Relaxed structures from a DFT study of an adlayer of PF3 on Si-terminated IrSi(011) (axes b < a < c)

They can include metastable forms and reference structures, such as a clean host or a free molecule. Learned potentials proposed many of the starting structures, and made any amorphous part.

A slab (F9Ir48P3Si48), relaxed in rev-vdW-DF2 with the first 48 atoms held:
108
Lattice="13.176 0 0 -5.5698 11.9409 0 0 0 25" pbc="T T F"
Si 6.923 2.416 6
Si -0.296 2.818 6
Si 2.237 5.401 6
Si 8.194 5.803 6
Si -2.449 8.386 6
Si 3.507 8.788 6
Si 6.04 11.371 6
Si -1.179 11.774 6
Ir 0.398 0.6 6.788
Ir 4.62 2.107 6.788
Ir 8.888 3.585 6.788
Ir -0.066 5.092 6.788
Ir 4.201 6.571 6.788
Ir 8.423 8.078 6.788
Ir -0.485 9.556 6.788
Ir 3.737 11.063 6.788
Ir 6.696 0.194 7.05
Ir 10.963 1.672 7.05
Ir 2.009 3.179 7.05
Ir 6.277 4.657 7.05
Ir -2.677 6.164 7.05
Ir 1.59 7.643 7.05
Ir 5.812 9.15 7.05
Ir -3.096 10.628 7.05
Si 2.703 0.961 7.837
Si 8.66 1.364 7.837
Si 11.193 3.947 7.837
Si 3.973 4.349 7.837
Si 6.506 6.932 7.837
Si -0.713 7.334 7.837
Si 1.82 9.917 7.837
Si 7.777 10.319 7.837
Si 12.434 0.724 8.916
Si 5.215 1.126 8.916
Si 7.747 3.709 8.916
Si 0.528 4.111 8.916
Si 3.061 6.694 8.916
Si 9.018 7.096 8.916
Si -1.625 9.68 8.916
Si 4.331 10.082 8.916
Ir 10.131 0.415 9.704
Ir 1.222 1.894 9.704
Ir 5.444 3.401 9.704
Ir 9.712 4.879 9.704
Ir 0.758 6.386 9.704
Ir 5.025 7.864 9.704
Ir -3.929 9.371 9.704
Ir 0.339 10.849 9.704
Ir 7.531 1.51 9.92
Ir -1.384 2.98 9.911
Ir 2.846 4.496 9.904
Ir 7.113 5.968 9.919
Ir -1.844 7.467 9.905
Ir 2.429 8.954 9.916
Ir 6.646 10.46 9.918
Ir -2.267 11.93 9.902
Si 3.526 2.271 10.713
Si 4.831 5.637 10.745
Si 7.313 8.245 10.741
Si 0.127 8.627 10.729
Si 2.634 11.233 10.735
Si 9.484 2.665 10.795
Si -1.14 5.227 10.774
Si -4.593 11.63 10.782
Si 0.066 2.143 11.872
Si 6.195 2.518 11.874
Si 8.592 5.093 11.887
Si 1.444 5.483 11.874
Si 3.93 8.114 11.872
Si -3.236 8.442 11.851
Si -0.769 11.105 11.857
Si 5.293 11.454 11.86
Ir 2.152 3.254 12.533
Ir -2.485 6.222 12.537
Ir -3.113 10.824 12.538
Ir 6.853 0.304 12.586
Ir 10.958 1.881 12.574
Ir 6.301 4.842 12.634
Ir 1.605 7.84 12.578
Ir 5.975 9.246 12.594
Ir 4.215 1.344 12.774
Ir 3.68 5.869 12.79
Ir 8.006 7.297 12.791
Ir -1.019 8.872 12.789
Ir 3.317 10.302 12.793
Ir 8.357 2.894 13.2
Ir -0.439 4.333 13.179
Ir 7.448 11.838 13.155
Si 9.11 0.623 13.4
Si 1.917 1.051 13.375
Si 4.401 3.63 13.365
Si -0.286 6.694 13.392
Si 5.66 7.036 13.434
Si 8.256 9.563 13.407
Si 0.975 10.028 13.414
Si 10.394 4.064 13.459
P 0.283 3.97 15.233
P 6.713 11.864 15.245
P 7.661 3.078 15.284
F 1.445 4.912 15.741
F 5.585 10.869 15.729
F 0.874 2.615 15.81
F 6.229 2.62 15.772
F 11.676 1.228 15.898
F 7.677 4.504 15.954
F 8.497 2.327 16.398
F -0.728 4.25 16.417
F 7.769 11.55 16.378

A slab (F12Ir48P4Si48), relaxed in rev-vdW-DF2 with the first 48 atoms held:
112
Lattice="13.176 0 0 -5.5698 11.9409 0 0 0 25" pbc="T T F"
Si 6.923 2.416 6
Si -0.296 2.818 6
Si 2.237 5.401 6
Si 8.194 5.803 6
Si -2.449 8.386 6
Si 3.507 8.788 6
Si 6.04 11.371 6
Si -1.179 11.774 6
Ir 0.398 0.6 6.788
Ir 4.62 2.107 6.788
Ir 8.888 3.585 6.788
Ir -0.066 5.092 6.788
Ir 4.201 6.571 6.788
Ir 8.423 8.078 6.788
Ir -0.485 9.556 6.788
Ir 3.737 11.063 6.788
Ir 6.696 0.194 7.05
Ir 10.963 1.672 7.05
Ir 2.009 3.179 7.05
Ir 6.277 4.657 7.05
Ir -2.677 6.164 7.05
Ir 1.59 7.643 7.05
Ir 5.812 9.15 7.05
Ir -3.096 10.628 7.05
Si 2.703 0.961 7.837
Si 8.66 1.364 7.837
Si 11.193 3.947 7.837
Si 3.973 4.349 7.837
Si 6.506 6.932 7.837
Si -0.713 7.334 7.837
Si 1.82 9.917 7.837
Si 7.777 10.319 7.837
Si 12.434 0.724 8.916
Si 5.215 1.126 8.916
Si 7.747 3.709 8.916
Si 0.528 4.111 8.916
Si 3.061 6.694 8.916
Si 9.018 7.096 8.916
Si -1.625 9.68 8.916
Si 4.331 10.082 8.916
Ir 10.131 0.415 9.704
Ir 1.222 1.894 9.704
Ir 5.444 3.401 9.704
Ir 9.712 4.879 9.704
Ir 0.758 6.386 9.704
Ir 5.025 7.864 9.704
Ir -3.929 9.371 9.704
Ir 0.339 10.849 9.704
Ir 7.535 1.505 9.919
Ir -1.383 2.975 9.903
Ir 2.848 4.49 9.919
Ir 7.106 5.961 9.903
Ir -1.838 7.475 9.919
Ir 2.42 8.946 9.903
Ir 6.652 10.461 9.919
Ir -2.266 11.931 9.903
Si 3.521 2.263 10.719
Si -1.165 5.248 10.719
Si 7.324 8.233 10.719
Si 2.638 11.218 10.719
Si 9.482 2.668 10.782
Si 4.796 5.653 10.782
Si 0.11 8.639 10.782
Si -4.577 11.624 10.782
Si 0.101 2.088 11.869
Si 6.186 2.483 11.855
Si 8.59 5.073 11.869
Si 1.499 5.468 11.854
Si 3.904 8.058 11.869
Si -3.188 8.453 11.855
Si -0.782 11.043 11.869
Si 5.302 11.438 11.854
Ir 6.848 0.256 12.562
Ir 10.953 1.862 12.562
Ir 2.162 3.241 12.562
Ir 6.266 4.847 12.563
Ir -2.525 6.226 12.562
Ir 1.58 7.832 12.562
Ir 5.965 9.211 12.562
Ir -3.107 10.818 12.563
Ir 4.219 1.318 12.77
Ir -0.467 4.303 12.769
Ir 8.023 7.289 12.77
Ir 3.336 10.274 12.769
Ir 8.333 2.877 13.139
Ir 3.646 5.862 13.14
Ir -1.04 8.847 13.139
Ir 7.45 11.833 13.14
Si 9.111 0.605 13.364
Si 1.926 1.052 13.432
Si 4.425 3.591 13.365
Si 10.415 4.036 13.432
Si -0.262 6.576 13.364
Si 5.729 7.022 13.432
Si 8.228 9.561 13.365
Si 1.042 10.007 13.432
P 12.35 0.094 15.236
P 7.664 3.076 15.236
P 2.978 6.064 15.236
P -1.709 9.046 15.236
F 6.234 2.637 15.749
F 1.548 5.622 15.75
F -3.139 8.608 15.749
F 5.351 11.594 15.75
F 12.383 1.528 15.891
F 7.701 4.508 15.894
F 3.01 7.497 15.892
F -1.672 10.478 15.895
F 8.507 2.325 16.348
F 3.821 5.318 16.349
F -0.867 8.295 16.348
F 7.624 11.289 16.349

A slab (F12Ir48P4Si48), relaxed in rev-vdW-DF2 with the first 48 atoms held:
112
Lattice="13.176 0 0 -5.5698 11.9409 0 0 0 25" pbc="T T F"
Si 6.923 2.416 6
Si -0.296 2.818 6
Si 2.237 5.401 6
Si 8.194 5.803 6
Si -2.449 8.386 6
Si 3.507 8.788 6
Si 6.04 11.371 6
Si -1.179 11.774 6
Ir 0.398 0.6 6.788
Ir 4.62 2.107 6.788
Ir 8.888 3.585 6.788
Ir -0.066 5.092 6.788
Ir 4.201 6.571 6.788
Ir 8.423 8.078 6.788
Ir -0.485 9.556 6.788
Ir 3.737 11.063 6.788
Ir 6.696 0.194 7.05
Ir 10.963 1.672 7.05
Ir 2.009 3.179 7.05
Ir 6.277 4.657 7.05
Ir -2.677 6.164 7.05
Ir 1.59 7.643 7.05
Ir 5.812 9.15 7.05
Ir -3.096 10.628 7.05
Si 2.703 0.961 7.837
Si 8.66 1.364 7.837
Si 11.193 3.947 7.837
Si 3.973 4.349 7.837
Si 6.506 6.932 7.837
Si -0.713 7.334 7.837
Si 1.82 9.917 7.837
Si 7.777 10.319 7.837
Si 12.434 0.724 8.916
Si 5.215 1.126 8.916
Si 7.747 3.709 8.916
Si 0.528 4.111 8.916
Si 3.061 6.694 8.916
Si 9.018 7.096 8.916
Si -1.625 9.68 8.916
Si 4.331 10.082 8.916
Ir 10.131 0.415 9.704
Ir 1.222 1.894 9.704
Ir 5.444 3.401 9.704
Ir 9.712 4.879 9.704
Ir 0.758 6.386 9.704
Ir 5.025 7.864 9.704
Ir -3.929 9.371 9.704
Ir 0.339 10.849 9.704
Ir 7.535 1.512 9.919
Ir -1.385 2.978 9.912
Ir 2.848 4.495 9.907
Ir 7.115 5.964 9.916
Ir -1.84 7.467 9.916
Ir 2.421 8.949 9.906
Ir 6.647 10.46 9.914
Ir -2.267 11.933 9.896
Si 3.525 2.272 10.708
Si 4.834 5.635 10.739
Si 7.321 8.24 10.723
Si 2.642 11.224 10.72
Si 9.485 2.666 10.798
Si -1.15 5.226 10.777
Si 0.097 8.64 10.775
Si -4.594 11.636 10.775
Si -3.188 8.431 11.846
Si 0.062 2.147 11.871
Si 6.194 2.507 11.868
Si 8.604 5.079 11.883
Si 1.441 5.469 11.867
Si 3.914 8.094 11.858
Si -0.778 11.06 11.86
Si 5.303 11.459 11.855
Ir 2.149 3.246 12.535
Ir 1.576 7.852 12.547
Ir -3.115 10.812 12.514
Ir 6.855 0.281 12.556
Ir 10.962 1.884 12.582
Ir 6.301 4.834 12.628
Ir -2.476 6.22 12.557
Ir 5.969 9.23 12.565
Ir 4.213 1.322 12.753
Ir 3.67 5.854 12.777
Ir 8.015 7.286 12.765
Ir 3.335 10.289 12.784
Ir 8.355 2.885 13.204
Ir -0.442 4.33 13.224
Ir -1.036 8.878 13.158
Ir 7.443 11.83 13.157
Si 8.231 9.558 13.349
Si 9.113 0.616 13.388
Si 1.914 1.041 13.37
Si 4.403 3.611 13.356
Si -0.256 6.662 13.414
Si 5.66 7.025 13.418
Si 1.046 10.031 13.423
Si 10.393 4.054 13.479
P -1.745 9.146 15.233
P 7.645 3.06 15.284
P 0.329 3.941 15.251
P 6.732 11.832 15.253
F 1.505 4.869 15.748
F -3.18 8.712 15.742
F 5.603 10.84 15.737
F 0.911 2.575 15.812
F 6.218 2.577 15.762
F 11.707 1.194 15.92
F -1.722 10.595 15.851
F 7.632 4.487 15.952
F 8.486 2.324 16.403
F -0.664 4.222 16.449
F -0.916 8.43 16.377
F 7.798 11.503 16.374

A slab (F12Ir48P4Si48), relaxed in rev-vdW-DF2 with the first 48 atoms held:
112
Lattice="13.176 0 0 -5.5698 11.9409 0 0 0 25" pbc="T T F"
Si 6.923 2.416 6
Si -0.296 2.818 6
Si 2.237 5.401 6
Si 8.194 5.803 6
Si -2.449 8.386 6
Si 3.507 8.788 6
Si 6.04 11.371 6
Si -1.179 11.774 6
Ir 0.398 0.6 6.788
Ir 4.62 2.107 6.788
Ir 8.888 3.585 6.788
Ir -0.066 5.092 6.788
Ir 4.201 6.571 6.788
Ir 8.423 8.078 6.788
Ir -0.485 9.556 6.788
Ir 3.737 11.063 6.788
Ir 6.696 0.194 7.05
Ir 10.963 1.672 7.05
Ir 2.009 3.179 7.05
Ir 6.277 4.657 7.05
Ir -2.677 6.164 7.05
Ir 1.59 7.643 7.05
Ir 5.812 9.15 7.05
Ir -3.096 10.628 7.05
Si 2.703 0.961 7.837
Si 8.66 1.364 7.837
Si 11.193 3.947 7.837
Si 3.973 4.349 7.837
Si 6.506 6.932 7.837
Si -0.713 7.334 7.837
Si 1.82 9.917 7.837
Si 7.777 10.319 7.837
Si 12.434 0.724 8.916
Si 5.215 1.126 8.916
Si 7.747 3.709 8.916
Si 0.528 4.111 8.916
Si 3.061 6.694 8.916
Si 9.018 7.096 8.916
Si -1.625 9.68 8.916
Si 4.331 10.082 8.916
Ir 10.131 0.415 9.704
Ir 1.222 1.894 9.704
Ir 5.444 3.401 9.704
Ir 9.712 4.879 9.704
Ir 0.758 6.386 9.704
Ir 5.025 7.864 9.704
Ir -3.929 9.371 9.704
Ir 0.339 10.849 9.704
Ir 7.53 1.508 9.91
Ir -1.375 2.984 9.91
Ir 2.846 4.488 9.917
Ir 7.109 5.969 9.918
Ir -1.843 7.478 9.91
Ir 2.428 8.954 9.91
Ir 6.649 10.458 9.917
Ir -2.264 11.94 9.918
Si 9.511 2.659 10.724
Si -1.169 5.266 10.724
Si 0.138 8.63 10.724
Si 2.634 11.236 10.724
Si 3.542 2.25 10.781
Si 4.787 5.653 10.781
Si 7.345 8.22 10.781
Si -4.586 11.624 10.781
Si 0.111 2.117 11.87
Si 6.116 2.489 11.871
Si 8.566 5.164 11.86
Si 1.5 5.467 11.86
Si 3.914 8.087 11.87
Si -3.257 8.46 11.871
Si -0.807 11.134 11.86
Si 5.303 11.438 11.86
Ir 6.84 0.279 12.578
Ir 10.978 1.839 12.577
Ir 2.211 3.256 12.558
Ir 6.261 4.872 12.559
Ir -2.533 6.249 12.578
Ir 1.605 7.809 12.577
Ir 6.014 9.226 12.558
Ir -3.112 10.843 12.559
Ir 8.351 2.884 12.758
Ir -0.475 4.309 12.758
Ir -1.022 8.854 12.758
Ir 3.328 10.28 12.758
Ir 4.225 1.333 13.214
Ir 3.666 5.886 13.214
Ir 8.029 7.304 13.214
Ir 7.469 11.857 13.214
Si 9.088 0.635 13.357
Si 1.889 1.087 13.443
Si 4.43 3.664 13.443
Si 10.351 4.027 13.356
Si -0.285 6.605 13.357
Si 5.692 7.057 13.443
Si 8.234 9.635 13.443
Si 0.979 9.997 13.356
P 12.296 0.163 15.273
P 4.762 0.763 15.273
P 2.923 6.133 15.273
P 8.565 6.734 15.273
F 8.733 5.241 15.761
F 1.502 5.648 15.762
F -0.641 11.211 15.761
F 5.305 11.618 15.762
F 6.075 1.357 15.906
F 12.274 1.606 15.904
F -3.297 7.328 15.906
F 2.901 7.576 15.904
F 3.767 1.227 16.414
F 3.767 5.434 16.416
F 7.571 7.197 16.414
F 7.57 11.405 16.416

A slab (F12Ir48P4Si48), relaxed in rev-vdW-DF2 with the first 48 atoms held:
112
Lattice="13.176 0 0 -5.5698 11.9409 0 0 0 25" pbc="T T F"
Si 6.923 2.416 6
Si -0.296 2.818 6
Si 2.237 5.401 6
Si 8.194 5.803 6
Si -2.449 8.386 6
Si 3.507 8.788 6
Si 6.04 11.371 6
Si -1.179 11.774 6
Ir 0.398 0.6 6.788
Ir 4.62 2.107 6.788
Ir 8.888 3.585 6.788
Ir -0.066 5.092 6.788
Ir 4.201 6.571 6.788
Ir 8.423 8.078 6.788
Ir -0.485 9.556 6.788
Ir 3.737 11.063 6.788
Ir 6.696 0.194 7.05
Ir 10.963 1.672 7.05
Ir 2.009 3.179 7.05
Ir 6.277 4.657 7.05
Ir -2.677 6.164 7.05
Ir 1.59 7.643 7.05
Ir 5.812 9.15 7.05
Ir -3.096 10.628 7.05
Si 2.703 0.961 7.837
Si 8.66 1.364 7.837
Si 11.193 3.947 7.837
Si 3.973 4.349 7.837
Si 6.506 6.932 7.837
Si -0.713 7.334 7.837
Si 1.82 9.917 7.837
Si 7.777 10.319 7.837
Si 12.434 0.724 8.916
Si 5.215 1.126 8.916
Si 7.747 3.709 8.916
Si 0.528 4.111 8.916
Si 3.061 6.694 8.916
Si 9.018 7.096 8.916
Si -1.625 9.68 8.916
Si 4.331 10.082 8.916
Ir 10.131 0.415 9.704
Ir 1.222 1.894 9.704
Ir 5.444 3.401 9.704
Ir 9.712 4.879 9.704
Ir 0.758 6.386 9.704
Ir 5.025 7.864 9.704
Ir -3.929 9.371 9.704
Ir 0.339 10.849 9.704
Ir 3.307 0.001 9.901
Ir 7.531 1.508 9.91
Ir -1.373 2.986 9.913
Ir 2.848 4.492 9.923
Ir 7.109 5.966 9.919
Ir -1.841 7.472 9.914
Ir 2.42 8.947 9.902
Ir 6.651 10.459 9.915
Si 3.518 2.269 10.733
Si 9.514 2.661 10.728
Si -1.177 5.268 10.738
Si 2.646 11.221 10.711
Si 4.796 5.645 10.792
Si 7.353 8.215 10.778
Si 0.105 8.634 10.784
Si -4.589 11.636 10.77
Si 0.119 2.12 11.882
Si 6.143 2.508 11.857
Si 8.586 5.167 11.861
Si 1.499 5.474 11.865
Si 3.906 8.07 11.857
Si -3.196 8.446 11.873
Si -0.781 11.059 11.866
Si 5.315 11.449 11.855
Ir 6.862 0.267 12.543
Ir 6.013 9.214 12.543
Ir -3.11 10.825 12.515
Ir 10.985 1.851 12.591
Ir 2.177 3.268 12.588
Ir 6.274 4.871 12.579
Ir -2.524 6.268 12.611
Ir 1.589 7.834 12.554
Ir 4.217 1.324 12.794
Ir 8.363 2.889 12.77
Ir -0.478 4.326 12.78
Ir 3.357 10.277 12.754
Ir 3.662 5.866 13.191
Ir 8.029 7.288 13.213
Ir -1.02 8.882 13.155
Ir 7.466 11.852 13.172
Si 9.097 0.638 13.346
Si 1.931 1.064 13.429
Si 4.446 3.595 13.424
Si 10.358 4.034 13.387
Si -0.258 6.597 13.393
Si 5.683 7.054 13.432
Si 8.231 9.624 13.396
Si 1.065 10.022 13.399
P -1.619 9.344 15.232
P 12.352 0.113 15.26
P 2.938 6.126 15.258
P 8.379 6.592 15.28
F 7.947 5.143 15.732
F 1.504 5.685 15.76
F -3.099 9.318 15.807
F -1.242 10.782 15.766
F 5.364 11.568 15.763
F 12.335 1.551 15.904
F 9.813 6.582 15.937
F 2.954 7.573 15.884
F 3.767 5.41 16.4
F 7.643 7.398 16.422
F -0.947 8.517 16.401
F 7.641 11.345 16.384

A slab (F15Ir48P5Si48), relaxed in rev-vdW-DF2 with the first 48 atoms held:
116
Lattice="13.176 0 0 -5.5698 11.9409 0 0 0 25" pbc="T T F"
Si 6.923 2.416 6
Si -0.296 2.818 6
Si 2.237 5.401 6
Si 8.194 5.803 6
Si -2.449 8.386 6
Si 3.507 8.788 6
Si 6.04 11.371 6
Si -1.179 11.774 6
Ir 0.398 0.6 6.788
Ir 4.62 2.107 6.788
Ir 8.888 3.585 6.788
Ir -0.066 5.092 6.788
Ir 4.201 6.571 6.788
Ir 8.423 8.078 6.788
Ir -0.485 9.556 6.788
Ir 3.737 11.063 6.788
Ir 6.696 0.194 7.05
Ir 10.963 1.672 7.05
Ir 2.009 3.179 7.05
Ir 6.277 4.657 7.05
Ir -2.677 6.164 7.05
Ir 1.59 7.643 7.05
Ir 5.812 9.15 7.05
Ir -3.096 10.628 7.05
Si 2.703 0.961 7.837
Si 8.66 1.364 7.837
Si 11.193 3.947 7.837
Si 3.973 4.349 7.837
Si 6.506 6.932 7.837
Si -0.713 7.334 7.837
Si 1.82 9.917 7.837
Si 7.777 10.319 7.837
Si 12.434 0.724 8.916
Si 5.215 1.126 8.916
Si 7.747 3.709 8.916
Si 0.528 4.111 8.916
Si 3.061 6.694 8.916
Si 9.018 7.096 8.916
Si -1.625 9.68 8.916
Si 4.331 10.082 8.916
Ir 10.131 0.415 9.704
Ir 1.222 1.894 9.704
Ir 5.444 3.401 9.704
Ir 9.712 4.879 9.704
Ir 0.758 6.386 9.704
Ir 5.025 7.864 9.704
Ir -3.929 9.371 9.704
Ir 0.339 10.849 9.704
Ir 7.536 1.51 9.914
Ir -1.383 2.982 9.902
Ir 2.849 4.492 9.921
Ir 7.108 5.963 9.908
Ir -1.84 7.472 9.915
Ir 2.417 8.946 9.904
Ir 6.654 10.452 9.911
Ir -2.264 11.938 9.9
Si 3.525 2.267 10.72
Si -1.178 5.259 10.728
Si 2.642 11.219 10.699
Si 9.469 2.687 10.789
Si 4.804 5.644 10.781
Si 7.359 8.205 10.777
Si 0.105 8.633 10.781
Si -4.589 11.633 10.765
Si 5.328 11.431 11.83
Si 0.107 2.107 11.865
Si 6.191 2.504 11.854
Si 8.574 5.118 11.881
Si 1.494 5.468 11.859
Si 3.896 8.053 11.851
Si -3.208 8.435 11.873
Si -0.781 11.045 11.859
Ir 6.854 0.258 12.531
Ir 10.955 1.869 12.533
Ir 6.001 9.207 12.528
Ir -3.114 10.825 12.513
Ir 2.17 3.255 12.568
Ir 6.281 4.87 12.566
Ir -2.539 6.242 12.595
Ir 1.585 7.824 12.563
Ir 3.348 10.262 12.742
Ir 4.225 1.319 12.773
Ir -0.482 4.31 12.774
Ir -1.029 8.863 13.134
Ir 8.32 2.848 13.175
Ir 3.649 5.851 13.184
Ir 8.022 7.297 13.206
Ir 7.452 11.852 13.163
Si 9.134 0.589 13.303
Si 1.93 1.06 13.419
Si 4.435 3.59 13.379
Si 10.39 4.028 13.424
Si -0.266 6.582 13.381
Si 5.67 7.045 13.412
Si 8.218 9.63 13.375
Si 1.063 10.01 13.402
P 12.321 0.152 15.242
P -1.583 9.302 15.226
P 7.677 2.606 15.291
P 2.938 6.077 15.258
P 8.233 6.801 15.346
F 5.31 11.664 15.737
F 6.277 3.094 15.84
F 1.499 5.643 15.751
F -3.05 9.252 15.826
F -1.212 10.739 15.766
F 7.619 1.156 15.933
F 12.347 1.596 15.874
F 2.969 7.514 15.904
F 7.362 5.651 15.993
F 9.61 6.423 16.016
F 8.596 3.254 16.398
F 3.761 5.333 16.384
F 7.803 7.936 16.357
F -0.88 8.469 16.373
F 7.572 11.362 16.38

A slab (F15Ir48P5Si48), relaxed in rev-vdW-DF2 with the first 48 atoms held:
116
Lattice="13.176 0 0 -5.5698 11.9409 0 0 0 25" pbc="T T F"
Si 6.923 2.416 6
Si -0.296 2.818 6
Si 2.237 5.401 6
Si 8.194 5.803 6
Si -2.449 8.386 6
Si 3.507 8.788 6
Si 6.04 11.371 6
Si -1.179 11.774 6
Ir 0.398 0.6 6.788
Ir 4.62 2.107 6.788
Ir 8.888 3.585 6.788
Ir -0.066 5.092 6.788
Ir 4.201 6.571 6.788
Ir 8.423 8.078 6.788
Ir -0.485 9.556 6.788
Ir 3.737 11.063 6.788
Ir 6.696 0.194 7.05
Ir 10.963 1.672 7.05
Ir 2.009 3.179 7.05
Ir 6.277 4.657 7.05
Ir -2.677 6.164 7.05
Ir 1.59 7.643 7.05
Ir 5.812 9.15 7.05
Ir -3.096 10.628 7.05
Si 2.703 0.961 7.837
Si 8.66 1.364 7.837
Si 11.193 3.947 7.837
Si 3.973 4.349 7.837
Si 6.506 6.932 7.837
Si -0.713 7.334 7.837
Si 1.82 9.917 7.837
Si 7.777 10.319 7.837
Si 12.434 0.724 8.916
Si 5.215 1.126 8.916
Si 7.747 3.709 8.916
Si 0.528 4.111 8.916
Si 3.061 6.694 8.916
Si 9.018 7.096 8.916
Si -1.625 9.68 8.916
Si 4.331 10.082 8.916
Ir 10.131 0.415 9.704
Ir 1.222 1.894 9.704
Ir 5.444 3.401 9.704
Ir 9.712 4.879 9.704
Ir 0.758 6.386 9.704
Ir 5.025 7.864 9.704
Ir -3.929 9.371 9.704
Ir 0.339 10.849 9.704
Ir 3.313 0 9.917
Ir 7.533 1.496 9.915
Ir -1.377 2.988 9.917
Ir 2.843 4.488 9.905
Ir 7.104 5.968 9.896
Ir -1.836 7.476 9.916
Ir 2.421 8.952 9.91
Ir 6.651 10.465 9.906
Si 3.508 2.283 10.722
Si 7.329 8.243 10.709
Si -4.545 11.616 10.727
Si 9.471 2.668 10.765
Si -1.129 5.234 10.786
Si 4.77 5.668 10.779
Si 0.11 8.637 10.784
Si 2.657 11.197 10.778
Si 6.192 2.462 11.841
Si 8.588 5.106 11.839
Si 0.091 2.184 11.86
Si 1.479 5.475 11.878
Si 3.869 8.113 11.872
Si -3.174 8.466 11.856
Si -0.769 11.055 11.879
Si 5.236 11.445 11.861
Ir 10.944 1.889 12.532
Ir 6.271 4.84 12.505
Ir -2.472 6.245 12.542
Ir 5.96 9.224 12.537
Ir 6.893 0.26 12.556
Ir 2.16 3.286 12.584
Ir 1.584 7.849 12.56
Ir -3.076 10.8 12.601
Ir 4.204 1.319 12.757
Ir 8.027 7.29 12.753
Ir 7.468 11.84 12.762
Ir 8.334 2.9 13.2
Ir -0.485 4.282 13.239
Ir 3.661 5.869 13.162
Ir -1.019 8.854 13.212
Ir 3.355 10.301 13.214
Si 4.436 3.588 13.333
Si 8.207 9.591 13.346
Si 9.11 0.691 13.415
Si 1.859 1.051 13.369
Si 10.345 4.084 13.384
Si -0.253 6.621 13.436
Si 5.731 7.019 13.359
Si 1.017 10.026 13.464
P 7.582 3.197 15.249
P -0.384 3.545 15.328
P 3.174 5.848 15.319
P -1.748 9.066 15.279
P 4.092 9.948 15.257
F 6.122 2.817 15.73
F 5.276 10.868 15.75
F -3.178 8.592 15.757
F 4.644 8.586 15.844
F 0.678 2.503 15.857
F 7.65 4.643 15.869
F -1.758 10.501 15.928
F 11.523 2.827 15.954
F 2.474 4.596 15.985
F 2.283 6.962 15.998
F 4.399 5.91 16.317
F 8.358 2.446 16.404
F -0.915 8.341 16.411
F 3.088 10.267 16.438
F -0.219 4.638 16.451

A slab (F15Ir48P5Si48), relaxed in rev-vdW-DF2 with the first 48 atoms held:
116
Lattice="13.176 0 0 -5.5698 11.9409 0 0 0 25" pbc="T T F"
Si 6.923 2.416 6
Si -0.296 2.818 6
Si 2.237 5.401 6
Si 8.194 5.803 6
Si -2.449 8.386 6
Si 3.507 8.788 6
Si 6.04 11.371 6
Si -1.179 11.774 6
Ir 0.398 0.6 6.788
Ir 4.62 2.107 6.788
Ir 8.888 3.585 6.788
Ir -0.066 5.092 6.788
Ir 4.201 6.571 6.788
Ir 8.423 8.078 6.788
Ir -0.485 9.556 6.788
Ir 3.737 11.063 6.788
Ir 6.696 0.194 7.05
Ir 10.963 1.672 7.05
Ir 2.009 3.179 7.05
Ir 6.277 4.657 7.05
Ir -2.677 6.164 7.05
Ir 1.59 7.643 7.05
Ir 5.812 9.15 7.05
Ir -3.096 10.628 7.05
Si 2.703 0.961 7.837
Si 8.66 1.364 7.837
Si 11.193 3.947 7.837
Si 3.973 4.349 7.837
Si 6.506 6.932 7.837
Si -0.713 7.334 7.837
Si 1.82 9.917 7.837
Si 7.777 10.319 7.837
Si 12.434 0.724 8.916
Si 5.215 1.126 8.916
Si 7.747 3.709 8.916
Si 0.528 4.111 8.916
Si 3.061 6.694 8.916
Si 9.018 7.096 8.916
Si -1.625 9.68 8.916
Si 4.331 10.082 8.916
Ir 10.131 0.415 9.704
Ir 1.222 1.894 9.704
Ir 5.444 3.401 9.704
Ir 9.712 4.879 9.704
Ir 0.758 6.386 9.704
Ir 5.025 7.864 9.704
Ir -3.929 9.371 9.704
Ir 0.339 10.849 9.704
Ir 3.313 0 9.917
Ir 7.533 1.495 9.914
Ir -1.377 2.987 9.916
Ir 2.842 4.488 9.905
Ir 7.104 5.968 9.896
Ir -1.836 7.476 9.916
Ir 2.421 8.951 9.91
Ir 6.651 10.465 9.907
Si 3.508 2.282 10.721
Si 7.328 8.243 10.708
Si -4.545 11.615 10.726
Si 9.471 2.667 10.764
Si -1.129 5.234 10.786
Si 4.77 5.668 10.779
Si 0.11 8.637 10.783
Si 2.657 11.196 10.777
Si 6.192 2.46 11.84
Si 8.587 5.105 11.839
Si 0.089 2.182 11.86
Si 1.478 5.473 11.877
Si 3.868 8.111 11.872
Si -3.175 8.464 11.856
Si -0.77 11.053 11.878
Si 5.235 11.443 11.861
Ir 10.942 1.887 12.531
Ir 6.27 4.839 12.505
Ir -2.473 6.243 12.541
Ir 5.958 9.222 12.538
Ir 6.891 0.257 12.554
Ir 2.158 3.284 12.582
Ir 1.583 7.846 12.558
Ir -3.077 10.798 12.6
Ir 4.202 1.317 12.756
Ir 8.025 7.288 12.752
Ir 7.467 11.837 12.761
Ir 8.332 2.898 13.199
Ir -0.486 4.281 13.238
Ir 3.659 5.865 13.16
Ir -1.02 8.852 13.212
Ir 3.354 10.299 13.212
Si 4.435 3.586 13.33
Si 8.206 9.589 13.345
Si 9.108 0.689 13.414
Si 1.858 1.048 13.368
Si 10.344 4.082 13.384
Si -0.254 6.619 13.435
Si 5.729 7.016 13.361
Si 1.015 10.024 13.462
P 7.579 3.193 15.249
P -0.385 3.545 15.327
P 3.172 5.833 15.318
P -1.751 9.062 15.279
P 4.085 9.947 15.257
F 6.119 2.813 15.728
F -3.183 8.595 15.754
F 4.615 8.578 15.848
F 5.28 10.851 15.751
F 0.667 2.492 15.854
F 7.648 4.638 15.87
F -1.752 10.494 15.931
F 11.517 2.845 15.96
F 2.493 4.567 15.979
F 2.261 6.929 16
F 4.394 5.912 16.317
F 8.354 2.44 16.403
F -0.201 4.638 16.448
F -0.923 8.328 16.409
F 3.083 10.282 16.435
